Relaxed structures from a DFT study of the reaction O-H* + SnMe4 → O-SnMe3* + CH4 (first ligand exchange) on hydroxylated bixbyite In2O3(111), with 3.4 bridging OH per nm²

They can include metastable forms and reference structures, such as a clean host or a free molecule. Learned potentials proposed many of the starting structures, and made any amorphous part.

A slab (C3H20In48O78Sn), relaxed in r2SCAN+rVV10 with the first 49 atoms held:
150
Lattice="14.3236 0 0 -7.1618 12.4046 0 0 0 27.5" pbc="T T F"
H 4.276 0.312 6.001
H 11.913 3.546 6
H 5.291 8.563 6
H 0.086 6.326 6.257
H -1.729 9.163 6.256
H 1.632 9.319 6.257
O 4.125 0.157 6.938
O 12.12 3.493 6.937
O 5.232 8.755 6.94
O -0.043 6.332 7.211
O 1.694 9.202 7.21
O -1.659 9.272 7.21
O 3.449 5.996 7.621
O -3.697 6.417 7.621
O 0.241 12.394 7.621
O 8.838 3.029 7.812
O 5.363 3.233 7.812
O 7.277 6.14 7.812
O 10.528 0.131 7.859
O 2.008 3.218 7.858
O 8.942 9.053 7.859
In -1.904 5.331 8.169
In 3.492 8.091 8.17
In -1.595 11.385 8.169
In 3.666 1.933 8.328
In 7.031 1.986 8.265
In 10.812 2.209 8.328
In 9.084 5.096 8.264
In 5.364 5.319 8.264
In 7 8.26 8.328
In -0.003 8.269 8.389
In 1.7 5.216 8.525
In -3.497 8.32 8.525
In 1.79 11.269 8.525
In 0.347 2.245 8.673
In -5.394 10.978 8.673
In 5.04 11.583 8.672
O 1.87 0.644 8.817
O 12.826 1.298 8.816
O 6.782 10.46 8.818
O -0.257 4.351 9.133
O 3.517 10.007 9.134
O -3.268 10.448 9.133
O 5.279 0.783 9.196
O 11.002 4.181 9.196
O 5.197 7.437 9.195
O -1.653 7.294 9.305
O 1.667 7.327 9.305
O -0.021 10.185 9.306
O 7.315 2.244 10.329
O 5.448 4.945 10.328
O 8.718 5.21 10.329
O 10.551 1.843 10.525
O 3.481 2.342 10.522
O 7.446 8.219 10.527
O 1.941 4.883 10.688
O -3.909 8.281 10.689
O 1.959 11.643 10.692
O 0.292 2.023 10.848
O -5.559 11.138 10.847
O 5.261 11.645 10.846
In 2.059 0.87 11.163
In 5.418 1.28 11.206
In 12.536 1.344 11.165
In 10.505 4.049 11.208
In 5.56 7.072 11.207
In 6.888 10.188 11.176
In -0.002 4.142 11.31
In -3.581 10.332 11.313
In 3.573 10.334 11.314
In 7.161 4.133 11.368
In 8.761 1.198 11.464
In 3.818 4.215 11.459
In 1.785 6.924 11.454
In 8.899 6.988 11.46
In -2.062 7.396 11.451
In 0.267 10.486 11.457
O -0.295 6.26 11.77
O 1.889 9.02 11.777
O -1.606 9.531 11.776
O -3.26 12.381 11.945
O -1.93 3.384 11.951
O 5.195 9.038 11.951
O 6.878 0.046 12.136
O 10.84 5.933 12.129
O 3.761 6.422 12.134
O 5.601 3.038 12.375
O 8.89 3.33 12.378
O 6.99 6.031 12.377
O 12.636 0.933 13.303
O 1.659 0.972 13.301
O 7.182 10.501 13.321
O 9.134 0.851 13.468
O 0.272 3.973 13.483
O 3.321 4.058 13.457
O 9.016 7.489 13.462
O -3.883 10.199 13.492
O 3.598 10.658 13.487
O 1.485 6.968 13.824
O -1.874 7.624 13.809
O 0.368 10.201 13.809
In -0.366 6.039 13.945
In 2.108 9.081 13.957
In -1.769 9.689 13.955
In -1.671 3.035 14.113
In 5.36 9.417 14.113
In -3.674 12.34 14.108
In -0.004 0.028 14.23
In 7.331 0.004 14.329
In 3.493 6.041 14.326
In 10.641 6.347 14.322
In 1.876 2.915 14.443
In 5.232 3.157 14.446
In 7.276 6.285 14.449
In 10.837 0.171 14.457
In 8.97 2.949 14.452
In 8.743 9.303 14.462
O -2.02 5.047 14.765
O 3.785 8.134 14.771
O -1.784 11.613 14.777
O 7.054 2.119 14.892
O 8.954 5.048 14.897
O 5.464 5.227 14.897
O 6.908 8.299 15.041
O 3.673 1.832 15.05
O 10.901 2.262 15.063
O 0.01 1.958 15.405
O -5.497 11.42 15.411
O 5.454 11.447 15.388
O 2.225 4.741 15.743
O -4.122 8.127 15.7
O 1.931 11.899 15.699
H 5.494 11.354 16.345
H -5.408 11.546 16.362
H 2.619 4.603 16.611
H -4.264 7.975 16.638
H 1.868 12.065 16.644
H -1.487 4.518 17.115
H 2.531 1.607 17.243
H 0.24 4.881 17.315
H 11.776 1.031 17.401
Sn -0.122 2.213 17.415
C -0.589 4.279 17.687
C 12.608 0.947 18.102
C 1.827 1.591 18.081
H 5.764 12.313 18.209
H 1.784 0.583 18.498
H -0.754 4.485 18.745
H 2.193 2.263 18.858
H 12.274 1.299 19.079

A slab (C3H20In48O78Sn), relaxed in r2SCAN+rVV10 with the first 49 atoms held:
150
Lattice="14.3236 0 0 -7.1618 12.4046 0 0 0 27.5" pbc="T T F"
H 4.276 0.312 6.001
H 11.913 3.546 6
H 5.291 8.563 6
H 0.086 6.326 6.257
H -1.729 9.163 6.256
H 1.632 9.319 6.257
O 4.125 0.157 6.938
O 12.12 3.493 6.937
O 5.232 8.755 6.94
O -0.043 6.332 7.211
O 1.694 9.202 7.21
O -1.659 9.272 7.21
O 3.449 5.996 7.622
O -3.696 6.416 7.621
O 0.241 12.394 7.621
O 8.838 3.029 7.812
O 5.363 3.233 7.812
O 7.277 6.14 7.812
O 10.528 0.13 7.859
O 2.008 3.218 7.858
O 8.942 9.052 7.859
In -1.904 5.331 8.169
In 3.492 8.091 8.17
In -1.595 11.385 8.169
In 3.666 1.933 8.328
In 7.031 1.986 8.265
In 10.812 2.209 8.328
In 9.084 5.096 8.264
In 5.364 5.319 8.264
In 7 8.26 8.328
In -0.003 8.269 8.389
In 1.7 5.216 8.525
In -3.497 8.32 8.525
In 1.79 11.269 8.525
In 0.347 2.245 8.673
In -5.394 10.978 8.673
In 5.04 11.583 8.672
O 1.87 0.644 8.817
O 12.826 1.298 8.816
O 6.782 10.46 8.818
O -0.257 4.351 9.133
O 3.517 10.007 9.134
O -3.268 10.448 9.133
O 5.279 0.783 9.196
O 11.002 4.181 9.196
O 5.198 7.437 9.195
O -1.653 7.294 9.305
O 1.667 7.327 9.305
O -0.021 10.185 9.306
O 7.312 2.247 10.329
O 5.448 4.945 10.328
O 8.718 5.213 10.328
O 10.55 1.845 10.522
O 3.478 2.34 10.527
O 7.447 8.216 10.525
O 1.94 4.88 10.689
O -3.905 8.28 10.691
O 1.958 11.645 10.688
O 0.29 2.022 10.846
O -5.558 11.139 10.846
O 5.259 11.647 10.848
In 2.052 0.871 11.177
In 5.414 1.281 11.207
In 12.535 1.348 11.163
In 10.501 4.052 11.205
In 5.561 7.074 11.207
In 6.886 10.185 11.165
In -0.001 4.137 11.313
In -3.578 10.334 11.313
In 3.57 10.333 11.31
In 7.159 4.136 11.367
In 8.76 1.2 11.459
In 3.818 4.214 11.461
In 1.783 6.922 11.451
In 8.902 6.989 11.463
In -2.058 7.394 11.457
In 0.268 10.489 11.454
O -0.294 6.25 11.776
O 1.883 9.02 11.77
O -1.599 9.53 11.777
O -1.935 3.39 11.946
O 5.191 9.041 11.95
O -3.267 12.385 11.951
O 6.878 0.047 12.134
O 10.84 5.934 12.135
O 3.761 6.422 12.129
O 5.601 3.039 12.377
O 8.888 3.332 12.375
O 6.991 6.035 12.378
O 12.646 0.95 13.301
O 1.634 0.969 13.321
O 7.194 10.476 13.301
O 9.145 0.849 13.457
O 0.266 3.944 13.491
O 3.325 4.065 13.461
O 9.016 7.485 13.467
O -3.872 10.192 13.485
O 3.579 10.654 13.485
O 1.491 6.97 13.808
O -1.862 7.623 13.81
O 0.381 10.208 13.826
In 2.109 9.068 13.946
In -0.35 6.028 13.955
In -1.761 9.691 13.957
In -1.692 3.052 14.109
In 5.363 9.44 14.112
In -3.678 12.338 14.113
In 7.134 12.387 14.227
In 7.341 0.007 14.326
In 3.502 6.043 14.322
In 10.65 6.347 14.329
In 10.855 0.167 14.446
In 8.97 2.952 14.446
In 5.237 3.159 14.449
In 1.89 2.921 14.462
In 7.28 6.293 14.451
In 8.753 9.3 14.456
O -2.009 5.053 14.776
O 3.796 8.132 14.768
O -1.78 11.617 14.77
O 7.06 2.12 14.895
O 8.957 5.05 14.894
O 5.47 5.231 14.895
O 3.677 1.834 15.04
O 10.896 2.264 15.054
O 6.909 8.309 15.059
O 0.015 1.936 15.408
O -5.484 11.403 15.387
O 5.46 11.431 15.404
O 2.179 4.772 15.7
O -4.117 8.128 15.7
O 1.937 11.967 15.746
H -5.427 11.478 16.345
H -0.143 1.948 16.358
H 2.383 4.723 16.638
H -4.238 7.99 16.644
H 1.859 12.393 16.606
H 3.943 8.9 17.091
H 11.711 1.381 17.279
H 7.521 9.61 17.335
H 2.804 10.235 17.362
Sn 5.332 11.18 17.415
C 3.739 9.785 17.695
C 12.139 0.786 18.092
C 7.207 10.356 18.066
H -6.351 11.122 18.2
H 13.071 1.246 18.426
H 3.669 9.509 18.748
H 11.443 0.788 18.931
H 7.057 9.858 19.025

A slab (C3H20In48O78Sn), relaxed in r2SCAN+rVV10 with the first 49 atoms held:
150
Lattice="14.3236 0 0 -7.1618 12.4046 0 0 0 27.5" pbc="T T F"
H 4.276 0.312 6.001
H 11.913 3.546 6
H 5.291 8.563 6
H 0.086 6.326 6.257
H -1.729 9.163 6.256
H 1.632 9.319 6.257
O 4.125 0.157 6.938
O 12.12 3.493 6.937
O 5.232 8.755 6.94
O -0.043 6.332 7.211
O 1.694 9.202 7.21
O -1.659 9.272 7.21
O 3.449 5.996 7.621
O -3.697 6.417 7.621
O 0.241 12.394 7.621
O 8.838 3.029 7.812
O 5.363 3.233 7.812
O 7.277 6.14 7.812
O 10.528 0.131 7.859
O 2.008 3.218 7.858
O 8.942 9.053 7.859
In -1.904 5.331 8.169
In 3.492 8.091 8.17
In -1.595 11.385 8.169
In 3.666 1.933 8.328
In 7.031 1.986 8.265
In 10.812 2.209 8.328
In 9.084 5.096 8.264
In 5.364 5.319 8.264
In 7 8.26 8.328
In -0.003 8.269 8.389
In 1.7 5.216 8.525
In -3.497 8.32 8.525
In 1.79 11.269 8.525
In 0.347 2.245 8.673
In -5.394 10.978 8.673
In 5.04 11.583 8.672
O 1.87 0.644 8.817
O 12.826 1.298 8.816
O 6.782 10.46 8.818
O -0.257 4.351 9.133
O 3.517 10.007 9.134
O -3.268 10.448 9.133
O 5.279 0.783 9.196
O 11.002 4.181 9.196
O 5.197 7.437 9.195
O -1.653 7.294 9.305
O 1.667 7.327 9.305
O -0.021 10.185 9.306
O 7.331 2.212 10.345
O 5.45 4.941 10.328
O 8.72 5.18 10.339
O 3.479 2.342 10.531
O 7.445 8.209 10.526
O 10.54 1.833 10.551
O 1.948 4.885 10.681
O -3.909 8.27 10.688
O 1.948 11.653 10.708
O 0.313 2.04 10.832
O -5.555 11.143 10.834
O 5.257 11.651 10.844
In 12.56 1.371 11.114
In 2.051 0.869 11.181
In 5.401 1.295 11.196
In 10.494 4.032 11.208
In 5.562 7.092 11.222
In 6.887 10.182 11.186
In 0.008 4.154 11.302
In -3.591 10.329 11.308
In 3.576 10.322 11.309
In 7.159 4.111 11.364
In 1.783 6.922 11.445
In 0.265 10.483 11.447
In 3.818 4.225 11.462
In 8.896 6.975 11.461
In -2.068 7.382 11.452
In 8.775 1.175 11.556
O -0.291 6.265 11.768
O 1.857 9.019 11.752
O -1.6 9.537 11.771
O -1.922 3.425 11.909
O 5.192 9.056 11.989
O -3.261 12.382 11.96
O 6.869 0.06 12.142
O 10.827 5.916 12.128
O 3.759 6.431 12.128
O 5.6 3.036 12.382
O 8.889 3.25 12.402
O 6.991 6.01 12.371
O 12.738 1.029 13.208
O 1.627 0.967 13.326
O 7.268 10.457 13.277
O 3.493 10.679 13.448
O 0.289 3.975 13.471
O 3.324 4.083 13.466
O 9.019 7.461 13.464
O -3.885 10.167 13.469
O 9.11 0.738 13.68
O 1.487 6.986 13.802
O -1.882 7.612 13.78
In 2.1 9.074 13.913
In -1.796 9.669 13.941
O 0.352 10.227 13.866
In -0.346 6.045 13.951
In -1.648 3.085 14.075
In -3.743 12.325 14.111
In 5.362 9.528 14.211
In 7.173 0.029 14.277
In 11.067 0.2 14.315
In 3.502 6.082 14.331
In 10.647 6.334 14.322
In 7.129 12.359 14.257
In 5.205 3.208 14.444
In 7.272 6.299 14.444
In 1.888 2.931 14.466
In 8.979 2.946 14.486
In 8.74 9.281 14.45
O -1.996 5.066 14.777
O 3.779 8.171 14.768
O -1.879 11.575 14.825
O 7.024 2.176 14.924
O 8.953 5.041 14.895
O 5.457 5.262 14.9
O 3.683 1.836 15.038
O 10.933 2.272 14.97
O 6.912 8.296 15.043
O 5.452 11.473 15.232
O 0.028 1.975 15.388
O -5.462 11.392 15.404
O 2.188 4.79 15.693
O -4.104 8.114 15.718
H -0.128 9.22 16.137
H -0.141 1.973 16.336
H -5.449 11.512 16.359
H 7.442 0.906 16.54
O 0.424 12.349 16.466
H 2.335 4.775 16.643
H -4.389 7.881 16.608
H -1.844 8.957 16.597
C -0.861 9.291 16.944
H 4.264 0.676 16.99
Sn -0.928 11.32 17.626
H -3.584 11.557 17.599
H -0.543 8.636 17.756
C -2.814 12.313 17.762
H 4.222 0.345 18.753
H 1.117 11.007 19.397
C 0.13 11.458 19.495
H 7.408 0.097 19.788
H -0.423 10.936 20.278
